Relaxed structures: Fm-3m Al(100) on P-43n Ag3PO4(100)

9 cells of Al(100) on 2 of Ag3PO4(100), with [01-1] along [011]; the film is strained by +0.3% and +0.3% in the plane and −0.2% along its normal. The learned potential PET-MAD placed the film on the substrate, for up to three pairs of terminations. DFT then relaxed up to 6 Å on each side of the interface, with the rest of the substrate held and the rest of the film rigid, and the same atoms of each slab alone.

The interface (Ag48Al54O64P16), relaxed in r2SCAN+rVV10:
182
Lattice="5.9819 5.9819 0 -5.9819 5.9819 0 0 0 48" pbc="T T F"
Ag 2.973 5.968 6.664
O 2.196 4.005 6.763
O 3.768 7.925 6.763
O -1.957 8.131 6.816
O 1.956 9.794 6.832
P 2.922 8.937 7.63
P -2.924 8.977 7.621
Ag -0.109 1.555 7.715
Ag 0.108 4.348 7.716
Ag 0.008 7.542 7.749
Ag -0.008 10.333 7.754
O 2.02 2.115 8.399
O -2.009 3.834 8.397
O -2.098 9.849 8.646
O 2.102 8.078 8.665
Ag -2.992 5.967 9.103
Ag 2.988 5.973 9.482
O -5.035 5.12 9.868
O 0.894 5.075 9.863
O -0.945 6.817 9.857
O 5.089 6.862 9.856
Ag -1.587 3.006 10.647
Ag 1.495 2.955 10.647
Ag -1.566 8.964 10.737
P -0.037 5.946 10.753
P -5.951 5.995 10.754
Ag 1.465 8.961 10.751
O 0.899 0.947 11.637
O -0.907 5.017 11.638
O 0.841 6.855 11.65
O -0.846 11.071 11.653
Ag -2.991 5.982 12.251
Ag 2.991 5.982 12.251
O -2.097 2.097 12.852
O -3.885 3.885 12.852
O 2.097 3.885 12.852
O -2.097 8.079 12.852
Ag 0 1.496 13.746
P -2.991 2.991 13.746
P 2.991 2.991 13.746
Ag 0 4.486 13.746
Ag 0 7.477 13.746
Ag 0 10.468 13.746
O 2.097 2.097 14.64
O -2.097 3.885 14.64
O 3.885 3.885 14.64
O 2.097 8.079 14.64
Ag -2.991 5.982 15.241
Ag 2.991 5.982 15.241
O -0.893 0.893 15.843
O -5.088 5.088 15.843
O 0.894 5.088 15.843
O -0.894 6.875 15.843
P 0 0 16.737
Ag -1.496 2.991 16.737
Ag 1.496 2.991 16.737
P 0 5.982 16.737
Ag -1.496 8.973 16.737
Ag 1.496 8.973 16.737
O 0.893 0.893 17.631
O -0.894 5.088 17.631
O 5.088 5.088 17.631
O 0.894 6.875 17.631
Ag -2.991 5.982 18.233
Ag 2.991 5.982 18.233
O -2.097 2.097 18.834
O -3.885 3.885 18.834
O 2.097 3.885 18.834
O -2.097 8.079 18.834
Ag 0 1.496 19.728
P -2.991 2.991 19.728
P 2.991 2.991 19.728
Ag 0 4.486 19.728
Ag 0 7.477 19.728
Ag 0 10.468 19.728
O 2.097 2.097 20.622
O -2.097 3.885 20.622
O 3.885 3.885 20.622
O 2.097 8.079 20.622
Ag -2.991 5.982 21.224
Ag 2.991 5.982 21.224
O -0.893 0.893 21.825
O -5.088 5.088 21.825
O 0.894 5.088 21.825
O -0.894 6.875 21.825
P 0 0 22.719
Ag -1.496 2.991 22.719
Ag 1.496 2.991 22.719
P 0 5.982 22.719
Ag -1.496 8.973 22.719
Ag 1.496 8.973 22.719
O 0.893 0.893 23.613
O -0.894 5.088 23.613
O 5.088 5.088 23.613
O 0.894 6.875 23.613
Ag -2.991 5.982 24.214
Ag 2.991 5.982 24.214
O -2.106 2.227 24.879
O 2.042 3.819 24.872
O -2.074 8.085 24.914
O 1.973 9.902 24.897
Ag -0.055 1.757 25.745
P 2.951 2.969 25.786
Ag -0.086 4.721 25.767
Ag -0.055 7.72 25.806
P 2.887 9.007 25.778
Ag -0.099 10.722 25.836
O -3.932 7.991 26.648
O 2.023 8.028 26.598
O -2.259 3.942 26.734
O 3.783 3.853 26.744
Ag 2.998 5.966 26.901
Ag -3.141 5.955 27.005
O 0.945 4.486 27.888
O -1.384 1.417 28.037
O -0.323 6.654 28.078
O 0.236 11.45 28.093
P 0.654 5.707 28.739
P 5.316 6.388 28.881
Ag 2.32 2.919 28.998
Ag -2.156 3.367 29.082
O 1.946 6.406 29.236
Ag -0.976 8.285 29.569
Ag 1.225 10.009 29.604
Ag -2.887 6.18 29.709
O 4.316 5.528 29.8
O 0.116 1.192 30.031
O 0.029 5.166 30.123
Al 2.893 6.333 30.805
Al -0.97 10.322 31.248
Al -0.968 2.237 31.329
Al 1.079 4.151 31.346
Al -4.891 6.234 31.427
Al -0.892 6.216 31.443
Al -2.906 8.271 31.393
Al -2.904 4.173 31.452
Al 0.962 8.287 31.506
Al 3.083 4.316 33.194
Al 1.088 6.198 33.247
Al 5.036 6.249 33.235
Al 1.067 2.241 33.283
Al -0.913 4.227 33.302
Al -2.914 6.231 33.328
Al 3.064 8.176 33.268
Al 1.049 10.235 33.34
Al -0.958 8.25 33.35
Al -0.927 2.235 35.201
Al -2.921 4.23 35.212
Al 1.078 4.249 35.199
Al -4.93 6.244 35.212
Al -0.9 6.225 35.21
Al 3.066 6.229 35.179
Al -2.933 8.241 35.218
Al 1.069 8.222 35.21
Al -0.937 10.234 35.21
Al 1.067 2.249 37.218
Al -0.927 4.243 37.218
Al 3.061 4.243 37.218
Al -2.921 6.237 37.218
Al 1.067 6.237 37.218
Al 5.055 6.237 37.218
Al -0.927 8.231 37.218
Al 3.061 8.231 37.218
Al 1.067 10.225 37.218
Al -0.927 2.248 39.227
Al -2.921 4.242 39.227
Al 1.067 4.242 39.227
Al -4.915 6.236 39.227
Al -0.927 6.236 39.227
Al 3.061 6.236 39.227
Al -2.921 8.23 39.227
Al 1.067 8.23 39.227
Al -0.927 10.224 39.227
Al 1.068 2.247 41.252
Al -0.926 4.241 41.252
Al 3.062 4.241 41.252
Al -2.92 6.235 41.252
Al 1.068 6.235 41.252
Al 5.056 6.235 41.252
Al -0.926 8.229 41.252
Al 3.062 8.229 41.252
Al 1.068 10.223 41.252

The strained slab of Fm-3m Al(100) alone (Al54), relaxed in r2SCAN+rVV10:
54
Lattice="5.9819 5.9819 0 -5.9819 5.9819 0 0 0 24" pbc="T T F"
Al -0.915 2.248 7.123
Al -2.909 4.242 7.123
Al 1.079 4.242 7.123
Al -4.903 6.236 7.123
Al -0.915 6.236 7.123
Al 3.073 6.236 7.123
Al -2.909 8.23 7.123
Al 1.079 8.23 7.123
Al -0.915 10.224 7.123
Al 1.079 2.248 9.066
Al -0.915 4.242 9.066
Al 3.073 4.242 9.066
Al -2.909 6.236 9.066
Al 1.079 6.236 9.066
Al 5.067 6.236 9.066
Al -0.915 8.23 9.066
Al 3.073 8.23 9.066
Al 1.079 10.224 9.066
Al -0.915 2.248 10.975
Al -2.909 4.242 10.975
Al 1.079 4.242 10.975
Al -4.903 6.236 10.975
Al -0.915 6.236 10.975
Al 3.072 6.236 10.975
Al -2.909 8.23 10.975
Al 1.079 8.23 10.975
Al -0.915 10.224 10.975
Al 1.078 2.249 13.008
Al -0.916 4.243 13.008
Al 3.072 4.243 13.008
Al -2.91 6.237 13.008
Al 1.078 6.237 13.008
Al 5.066 6.237 13.008
Al -0.916 8.231 13.008
Al 3.072 8.231 13.008
Al 1.078 10.225 13.008
Al -0.916 2.248 15.017
Al -2.91 4.242 15.017
Al 1.078 4.242 15.017
Al -4.904 6.236 15.017
Al -0.916 6.236 15.017
Al 3.072 6.236 15.017
Al -2.91 8.23 15.017
Al 1.078 8.23 15.017
Al -0.916 10.223 15.017
Al 1.079 2.246 17.042
Al -0.915 4.24 17.042
Al 3.073 4.24 17.042
Al -2.909 6.234 17.042
Al 1.079 6.234 17.042
Al 5.067 6.234 17.042
Al -0.915 8.228 17.042
Al 3.073 8.228 17.042
Al 1.079 10.222 17.042
